Relaxed structures from a DFT study of interstitial N at the 30° Shockley partial in Ge (Fd-3m)

They can include metastable forms and reference structures, such as a clean host or a free molecule. Learned potentials proposed many of the starting structures, and made any amorphous part.

The defect in the dipole's cell (Ge576N, net moment 1 μB), relaxed in r2SCAN:
577
Lattice="21.4749 -19.7064 0.976 20.3655 19.7064 -0.8394 0 0 16.0607" pbc="T T T"
Ge 12.515 9.42 -0.337
Ge 28.77 10.256 -0.275
Ge 17.227 6.141 -0.162
Ge 26.492 6.966 -0.173
Ge 19.528 9.415 -0.152
Ge 26.471 9.415 -0.191
Ge 14.854 10.233 -0.222
Ge 14.879 12.704 -0.208
Ge 17.282 3.684 -0.089
Ge 24.242 3.685 -0.059
Ge 24.188 6.139 -0.124
Ge 19.549 6.956 -0.13
Ge 21.847 10.232 -0.145
Ge 21.855 12.691 -0.122
Ge 17.217 13.521 -0.142
Ge 24.17 13.512 -0.146
Ge 17.277 15.985 -0.074
Ge 24.208 15.969 -0.085
Ge 21.941 2.858 -0.04
Ge 19.617 16.808 -0.041
Ge 19.748 -0.418 0.093
Ge 26.66 -0.417 0.106
Ge 15.203 0.404 0.076
Ge 22.046 0.403 0.077
Ge 19.89 -2.872 0.196
Ge 12.939 -0.43 0.153
Ge 12.972 -2.901 0.285
Ge 26.876 -2.869 0.287
Ge 29.323 -6.956 0.433
Ge 10.748 -6.301 0.458
Ge 31.658 -6.099 0.534
Ge 10.743 -3.895 0.456
Ge 31.658 -3.604 0.482
Ge 8.41 -7.02 0.583
Ge 6.144 -2.895 0.697
Ge 34.028 -2.83 0.846
Ge 6.208 -0.41 0.87
Ge 3.953 0.428 0.96
Ge 41.263 -0.423 1.066
Ge 38.963 0.415 1.095
Ge 34.21 -0.365 1.232
Ge 4.234 2.886 1.192
Ge 6.603 3.687 1.276
Ge 6.648 6.153 1.365
Ge 34.553 3.77 1.48
Ge 34.578 6.209 1.532
Ge 8.997 6.937 1.58
Ge 11.346 10.266 1.642
Ge 13.714 6.135 1.748
Ge 29.932 7.063 1.725
Ge 29.93 9.488 1.723
Ge 9.604 -0.654 1.788
Ge 11.437 2.809 1.752
Ge 32.245 3.023 1.751
Ge 13.757 3.669 1.834
Ge 27.654 6.169 1.834
Ge 16.043 6.955 1.827
Ge 16.031 9.419 1.799
Ge 18.36 10.237 1.849
Ge 25.314 10.228 1.826
Ge 25.315 12.677 1.843
Ge 18.461 2.86 1.946
Ge 27.691 3.715 1.905
Ge 20.715 6.135 1.89
Ge 23.028 6.954 1.884
Ge 23.004 9.408 1.862
Ge 18.375 12.699 1.869
Ge 20.702 13.517 1.892
Ge 23.078 16.806 1.945
Ge 25.403 2.87 1.96
Ge 20.773 3.679 1.957
Ge 20.755 15.977 1.958
Ge 16.291 -0.42 2.138
Ge 23.215 -0.421 2.099
Ge 30.056 -0.394 2.082
Ge 11.752 0.382 2.132
Ge 18.592 0.406 2.101
Ge 25.496 0.413 2.087
Ge 18.755 -16.825 2.169
Ge 21.08 -15.991 2.153
Ge 21.133 -13.532 2.236
Ge 21.064 -3.694 2.216
Ge 16.424 -2.875 2.227
Ge 23.374 -2.875 2.227
Ge 16.521 -12.689 2.294
Ge 23.461 -12.712 2.257
Ge 23.477 -10.25 2.293
Ge 16.523 -10.239 2.326
Ge 18.834 -9.422 2.288
Ge 25.807 -9.436 2.344
Ge 18.81 -6.967 2.279
Ge 25.794 -6.973 2.328
Ge 14.174 -6.163 2.345
Ge 21.122 -6.15 2.271
Ge 14.131 -3.709 2.291
Ge 28.077 -3.685 2.335
Ge 32.214 0.649 2.332
Ge 28.123 -6.151 2.411
Ge 9.584 -3.01 2.43
Ge 30.396 -2.824 2.415
Ge 30.493 -10.283 2.512
Ge 11.894 -9.454 2.459
Ge 11.882 -7.016 2.48
Ge 32.841 -6.954 2.573
Ge 7.256 -6.217 2.612
Ge 7.279 -3.779 2.65
Ge 35.191 -6.165 2.762
Ge 35.235 -3.696 2.833
Ge 7.584 0.375 2.792
Ge 37.605 -2.895 2.919
Ge 2.827 -0.426 2.951
Ge 0.539 0.416 2.994
Ge 37.882 -0.434 3.114
Ge 35.622 0.406 3.157
Ge 7.803 2.823 3.265
Ge 35.696 2.884 3.423
Ge 10.177 6.079 3.624
Ge 33.427 7.015 3.564
Ge 10.174 3.582 3.685
Ge 31.097 3.891 3.734
Ge 31.089 6.299 3.715
Ge 12.512 6.936 3.726
Ge 12.516 9.421 3.678
Ge 26.499 6.974 3.849
Ge 26.475 9.425 3.829
Ge 14.854 10.235 3.792
Ge 28.781 10.257 3.759
Ge 14.877 12.706 3.807
Ge 14.951 2.853 3.888
Ge 28.868 2.895 3.899
Ge 17.274 3.677 3.929
Ge 17.22 6.136 3.854
Ge 24.196 6.142 3.896
Ge 19.542 6.954 3.886
Ge 19.526 9.414 3.86
Ge 21.846 10.234 3.869
Ge 21.861 12.693 3.888
Ge 17.216 13.516 3.88
Ge 24.179 13.514 3.866
Ge 24.228 15.973 3.923
Ge 21.948 2.861 3.98
Ge 24.249 3.686 3.964
Ge 17.273 15.977 3.95
Ge 19.61 16.806 3.979
Ge 19.786 -0.415 4.109
Ge 26.637 -0.414 4.119
Ge 15.077 0.401 4.125
Ge 22.079 0.407 4.103
Ge 28.901 0.425 4.067
Ge 22.217 -16.819 4.151
Ge 17.632 -15.981 4.204
Ge 24.558 -15.989 4.182
Ge 17.594 -3.696 4.236
Ge 19.896 -2.871 4.213
Ge 12.769 -0.455 4.232
Ge 17.669 -13.524 4.281
Ge 24.618 -13.528 4.267
Ge 19.984 -12.704 4.255
Ge 26.958 -12.717 4.338
Ge 19.992 -10.245 4.291
Ge 15.366 -9.422 4.346
Ge 22.312 -9.428 4.298
Ge 15.345 -6.972 4.34
Ge 22.291 -6.97 4.287
Ge 17.65 -6.15 4.288
Ge 24.613 -6.156 4.319
Ge 24.559 -3.698 4.257
Ge 12.973 -2.902 4.308
Ge 26.873 -2.865 4.304
Ge 13.067 -10.261 4.431
Ge 26.985 -10.247 4.366
Ge 29.334 -6.951 4.444
Ge 29.325 -9.435 4.49
Ge 10.699 -6.169 4.485
Ge 31.672 -6.096 4.54
Ge 10.684 -3.707 4.489
Ge 31.686 -3.601 4.481
Ge 8.402 -7.007 4.612
Ge 6.188 -2.925 4.702
Ge 34.082 -2.861 4.844
Ge 6.405 -0.458 4.81
Ge 4.105 0.408 4.914
Ge 32.313 0.636 4.911
Ge 41.239 -0.427 5.13
Ge 34.464 -0.422 5.154
Ge 38.957 0.416 5.181
Ge 4.256 2.877 5.193
Ge 6.617 3.678 5.269
Ge 6.657 6.149 5.369
Ge 34.589 3.777 5.461
Ge 34.593 6.214 5.541
Ge 32.299 2.982 5.627
Ge 9.003 6.937 5.589
Ge 11.346 10.269 5.656
Ge 11.405 2.792 5.783
Ge 13.701 6.123 5.768
Ge 16.035 6.946 5.843
Ge 29.958 7.013 5.767
Ge 16.029 9.41 5.811
Ge 29.944 9.453 5.752
Ge 25.309 10.228 5.845
Ge 13.738 3.652 5.855
Ge 27.714 3.704 5.907
Ge 20.714 6.138 5.904
Ge 27.664 6.158 5.851
Ge 23.025 6.957 5.898
Ge 22.999 9.41 5.877
Ge 18.36 10.228 5.863
Ge 18.383 12.689 5.882
Ge 25.306 12.677 5.867
Ge 20.709 13.514 5.903
Ge 30.286 -0.36 5.976
Ge 18.462 2.862 5.96
Ge 25.422 2.865 5.979
Ge 20.772 3.682 5.971
Ge 20.767 15.973 5.965
Ge 23.092 16.808 5.95
Ge 16.321 -0.422 6.107
Ge 23.238 -0.418 6.138
Ge 18.609 0.408 6.089
Ge 25.535 0.41 6.131
Ge 18.757 -16.817 6.192
Ge 21.081 -15.984 6.177
Ge 21.068 -3.691 6.234
Ge 16.426 -2.878 6.234
Ge 23.379 -2.873 6.245
Ge 21.134 -13.525 6.255
Ge 16.533 -12.683 6.305
Ge 23.46 -12.702 6.275
Ge 16.527 -10.234 6.342
Ge 23.482 -10.241 6.309
Ge 18.838 -9.418 6.305
Ge 18.812 -6.964 6.298
Ge 25.808 -6.96 6.341
Ge 21.125 -6.147 6.289
Ge 14.135 -3.714 6.312
Ge 28.109 -3.663 6.343
Ge 11.576 0.357 6.255
Ge 11.896 -9.462 6.444
Ge 25.813 -9.426 6.361
Ge 11.885 -7.026 6.442
Ge 14.178 -6.168 6.353
Ge 28.141 -6.135 6.421
Ge 30.444 -2.802 6.412
Ge 30.495 -10.283 6.525
Ge 32.839 -6.951 6.59
Ge 7.244 -6.215 6.641
Ge 9.549 -2.998 6.58
Ge 7.253 -3.78 6.704
Ge 35.19 -6.173 6.783
Ge 35.241 -3.708 6.861
Ge 37.599 -2.893 6.942
Ge 2.92 -0.425 6.907
Ge 7.392 0.413 6.917
Ge 0.642 0.418 6.96
Ge 37.784 -0.422 7.173
Ge 35.497 0.456 7.226
Ge 9.529 -0.646 7.253
Ge 7.765 2.846 7.299
Ge 35.669 2.92 7.45
Ge 10.167 6.084 7.643
Ge 33.436 7.013 7.576
Ge 10.154 3.59 7.706
Ge 31.185 3.677 7.743
Ge 31.151 6.148 7.722
Ge 12.505 6.939 7.744
Ge 12.513 9.423 7.694
Ge 26.472 9.412 7.841
Ge 14.857 10.225 7.805
Ge 28.772 10.252 7.762
Ge 14.887 12.691 7.817
Ge 14.964 2.853 7.9
Ge 28.889 2.889 7.911
Ge 17.278 3.686 7.943
Ge 17.224 6.144 7.87
Ge 24.19 6.139 7.908
Ge 19.545 6.959 7.902
Ge 26.495 6.962 7.859
Ge 19.525 9.417 7.88
Ge 21.844 10.235 7.887
Ge 21.852 12.693 7.91
Ge 17.226 13.509 7.888
Ge 24.167 13.515 7.886
Ge 24.206 15.972 7.947
Ge 29.134 0.447 8.035
Ge 21.945 2.859 7.992
Ge 24.248 3.684 7.972
Ge 17.292 15.97 7.955
Ge 19.632 16.806 7.987
Ge 19.75 -0.417 8.129
Ge 26.808 -0.409 8.108
Ge 15.196 0.404 8.108
Ge 22.051 0.404 8.116
Ge 22.24 -16.817 8.159
Ge 17.625 -15.98 8.226
Ge 24.577 -15.988 8.187
Ge 19.89 -2.872 8.228
Ge 12.933 -0.43 8.185
Ge 17.666 -13.521 8.3
Ge 24.628 -13.526 8.275
Ge 19.984 -12.701 8.273
Ge 26.968 -12.722 8.347
Ge 19.996 -10.242 8.307
Ge 22.317 -9.423 8.314
Ge 22.302 -6.963 8.301
Ge 17.64 -6.149 8.304
Ge 24.626 -6.147 8.333
Ge 17.587 -3.693 8.252
Ge 24.576 -3.687 8.269
Ge 12.97 -2.901 8.316
Ge 26.902 -2.864 8.316
Ge 13.051 -10.246 8.446
Ge 26.989 -10.25 8.379
Ge 15.362 -9.428 8.362
Ge 15.334 -6.977 8.358
Ge 29.327 -9.433 8.504
Ge 29.334 -6.948 8.46
Ge 10.746 -6.301 8.489
Ge 10.74 -3.895 8.487
Ge 31.683 -3.591 8.501
Ge 8.409 -7.022 8.618
Ge 31.67 -6.089 8.559
Ge 6.141 -2.89 8.73
Ge 34.077 -2.861 8.864
Ge 6.204 -0.406 8.901
Ge 3.948 0.43 8.99
Ge 41.347 -0.43 9.091
Ge 39.079 0.418 9.119
Ge 34.36 -0.41 9.212
Ge 4.233 2.887 9.222
Ge 6.603 3.687 9.306
Ge 6.648 6.154 9.396
Ge 34.583 3.78 9.511
Ge 34.593 6.217 9.563
Ge 8.997 6.939 9.61
Ge 29.964 7.001 9.724
Ge 29.945 9.444 9.736
Ge 11.346 10.272 9.673
Ge 9.598 -0.652 9.82
Ge 11.435 2.81 9.783
Ge 32.31 2.955 9.801
Ge 13.712 6.136 9.778
Ge 16.029 9.421 9.833
Ge 13.754 3.67 9.865
Ge 27.718 3.697 9.919
Ge 20.713 6.136 9.919
Ge 27.67 6.152 9.855
Ge 16.041 6.957 9.86
Ge 23.026 6.955 9.913
Ge 23.002 9.41 9.892
Ge 18.358 10.236 9.882
Ge 25.313 10.228 9.855
Ge 18.375 12.697 9.906
Ge 25.313 12.678 9.874
Ge 20.701 13.517 9.926
Ge 18.459 2.861 9.975
Ge 25.425 2.863 9.979
Ge 20.771 3.68 9.984
Ge 20.756 15.976 9.994
Ge 23.078 16.807 9.979
Ge 23.267 -0.417 10.112
Ge 30.202 -0.392 10.144
Ge 18.586 0.407 10.129
Ge 25.575 0.409 10.085
Ge 18.774 -16.817 10.202
Ge 21.094 -15.984 10.185
Ge 21.072 -3.689 10.244
Ge 16.287 -0.421 10.168
Ge 11.747 0.383 10.164
Ge 21.142 -13.525 10.267
Ge 16.534 -12.682 10.327
Ge 23.468 -12.707 10.287
Ge 23.483 -10.245 10.323
Ge 18.84 -9.417 10.318
Ge 18.815 -6.963 10.308
Ge 21.128 -6.145 10.3
Ge 14.129 -3.712 10.321
Ge 16.422 -2.877 10.257
Ge 23.385 -2.872 10.253
Ge 16.529 -10.233 10.358
Ge 25.812 -9.432 10.374
Ge 25.803 -6.967 10.357
Ge 14.173 -6.166 10.375
Ge 28.133 -6.148 10.441
Ge 28.099 -3.682 10.364
Ge 30.426 -2.832 10.45
Ge 32.427 0.563 10.393
Ge 30.493 -10.28 10.543
Ge 11.895 -9.459 10.485
Ge 11.881 -7.02 10.508
Ge 9.581 -3.009 10.46
Ge 32.841 -6.946 10.608
Ge 7.254 -6.214 10.642
Ge 7.276 -3.776 10.681
Ge 35.201 -6.188 10.788
Ge 7.578 0.377 10.826
Ge 35.252 -3.73 10.862
Ge 37.623 -2.911 10.945
Ge 2.838 -0.426 10.993
Ge 0.555 0.415 11.043
Ge 38.018 -0.462 11.119
Ge 35.812 0.427 11.063
Ge 7.801 2.824 11.297
Ge 35.712 2.888 11.456
Ge 33.427 7.014 11.59
Ge 10.173 3.583 11.715
Ge 10.176 6.08 11.655
Ge 31.1 6.261 11.74
Ge 12.514 9.423 11.71
Ge 31.107 3.84 11.755
Ge 12.511 6.938 11.757
Ge 14.852 10.237 11.829
Ge 28.786 10.242 11.767
Ge 14.873 12.709 11.849
Ge 14.95 2.853 11.917
Ge 28.867 2.89 11.938
Ge 17.219 6.137 11.886
Ge 24.199 6.139 11.918
Ge 19.541 6.955 11.917
Ge 26.505 6.967 11.867
Ge 19.525 9.414 11.893
Ge 26.478 9.418 11.852
Ge 21.845 10.234 11.901
Ge 21.86 12.693 11.922
Ge 17.213 13.515 11.916
Ge 24.178 13.514 11.897
Ge 21.952 2.86 12.002
Ge 17.273 3.678 11.959
Ge 24.254 3.683 11.98
Ge 17.269 15.976 11.992
Ge 24.227 15.973 11.957
Ge 19.607 16.805 12.015
Ge 19.794 -0.416 12.125
Ge 26.685 -0.414 12.142
Ge 22.092 0.406 12.108
Ge 28.969 0.428 12.094
Ge 22.223 -16.819 12.186
Ge 17.644 -15.977 12.241
Ge 24.561 -15.988 12.215
Ge 19.898 -2.871 12.239
N 32.841 0.218 12.195
Ge 15.075 0.401 12.155
Ge 17.676 -13.52 12.315
Ge 24.619 -13.527 12.299
Ge 19.991 -12.7 12.287
Ge 19.995 -10.242 12.322
Ge 22.315 -9.425 12.328
Ge 22.295 -6.967 12.317
Ge 17.651 -6.15 12.317
Ge 24.617 -6.154 12.348
Ge 17.595 -3.697 12.264
Ge 24.565 -3.694 12.284
Ge 12.972 -2.903 12.337
Ge 26.884 -2.868 12.33
Ge 12.768 -0.456 12.261
Ge 26.959 -12.717 12.369
Ge 26.985 -10.247 12.397
Ge 15.366 -9.423 12.376
Ge 15.345 -6.973 12.37
Ge 13.064 -10.262 12.459
Ge 29.324 -9.435 12.522
Ge 29.332 -6.952 12.478
Ge 10.699 -6.172 12.512
Ge 10.684 -3.709 12.518
Ge 31.676 -3.598 12.522
Ge 8.405 -7.018 12.63
Ge 31.668 -6.092 12.582
Ge 6.186 -2.924 12.734
Ge 6.402 -0.458 12.848
Ge 34.08 -2.908 12.862
Ge 34.468 -0.469 12.858
Ge 4.101 0.408 12.959
Ge 41.237 -0.429 13.177
Ge 38.95 0.408 13.238
Ge 4.256 2.876 13.227
Ge 6.617 3.678 13.302
Ge 6.657 6.148 13.401
Ge 34.568 3.782 13.502
Ge 34.588 6.219 13.567
Ge 9.002 6.937 13.62
Ge 11.345 10.268 13.689
Ge 11.405 2.792 13.813
Ge 32.233 3.134 13.784
Ge 13.702 6.123 13.798
Ge 29.95 7.021 13.778
Ge 16.028 9.413 13.846
Ge 29.939 9.457 13.768
Ge 32.183 0.737 13.868
Ge 13.739 3.652 13.885
Ge 27.697 3.707 13.937
Ge 20.716 6.136 13.931
Ge 27.659 6.161 13.876
Ge 16.035 6.948 13.876
Ge 23.029 6.953 13.923
Ge 23.002 9.407 13.904
Ge 18.359 10.23 13.897
Ge 25.313 10.225 13.87
Ge 18.38 12.692 13.918
Ge 25.308 12.674 13.894
Ge 20.707 13.514 13.937
Ge 18.465 2.861 13.986
Ge 25.408 2.866 14.002
Ge 20.775 3.68 13.996
Ge 20.763 15.974 14.001
Ge 23.088 16.806 13.984
Ge 16.326 -0.422 14.132
Ge 23.225 -0.42 14.148
Ge 18.616 0.407 14.11
Ge 25.515 0.41 14.132
Ge 18.758 -16.824 14.227
Ge 21.081 -15.987 14.21
Ge 30.069 -0.395 14.173
Ge 21.132 -13.528 14.288
Ge 16.53 -12.681 14.337
Ge 23.458 -12.706 14.307
Ge 23.478 -10.245 14.34
Ge 18.837 -9.418 14.335
Ge 18.811 -6.964 14.328
Ge 21.123 -6.149 14.318
Ge 14.136 -3.714 14.341
Ge 21.066 -3.693 14.261
Ge 16.427 -2.877 14.263
Ge 23.377 -2.875 14.27
Ge 11.579 0.356 14.286
Ge 16.526 -10.232 14.373
Ge 25.808 -9.432 14.392
Ge 25.798 -6.969 14.373
Ge 14.178 -6.167 14.382
Ge 28.088 -3.68 14.377
Ge 11.894 -9.462 14.472
Ge 11.886 -7.025 14.471
Ge 28.128 -6.148 14.455
Ge 30.415 -2.825 14.464
Ge 30.493 -10.284 14.557
Ge 32.834 -6.953 14.626
Ge 9.551 -2.999 14.609
Ge 7.247 -6.221 14.662
Ge 7.256 -3.785 14.73
Ge 35.178 -6.159 14.823
Ge 35.227 -3.687 14.91
Ge 7.397 0.412 14.95
Ge 37.581 -2.876 14.974
Ge 2.903 -0.426 14.951
Ge 0.617 0.415 15.014
Ge 37.644 -0.395 15.177
Ge 35.262 0.455 15.171
Ge 9.533 -0.647 15.283
Ge 7.766 2.845 15.33
Ge 35.633 2.899 15.481
Ge 33.425 7.019 15.609
Ge 10.155 3.589 15.737
Ge 10.168 6.083 15.674
Ge 31.097 3.823 15.828
Ge 31.102 6.253 15.787
Ge 12.506 6.937 15.774
Ge 14.967 2.852 15.929
Ge 28.842 2.908 15.957
Ge 28.922 0.452 16.128
Ge 22.236 -16.82 16.194
Ge 24.573 -15.991 16.22
Ge 17.601 -15.998 16.253
Ge 17.652 -13.535 16.329
Ge 24.625 -13.53 16.307
Ge 19.973 -12.711 16.303
Ge 19.989 -10.25 16.338
Ge 22.309 -9.431 16.344
Ge 22.292 -6.971 16.332
Ge 17.64 -6.148 16.334
Ge 17.587 -3.693 16.282
Ge 24.558 -3.697 16.301
Ge 26.965 -12.725 16.379
Ge 26.985 -10.254 16.41
Ge 15.36 -9.425 16.393
Ge 15.334 -6.975 16.388
Ge 24.614 -6.156 16.364
Ge 13.049 -10.241 16.477
Ge 29.322 -9.439 16.536
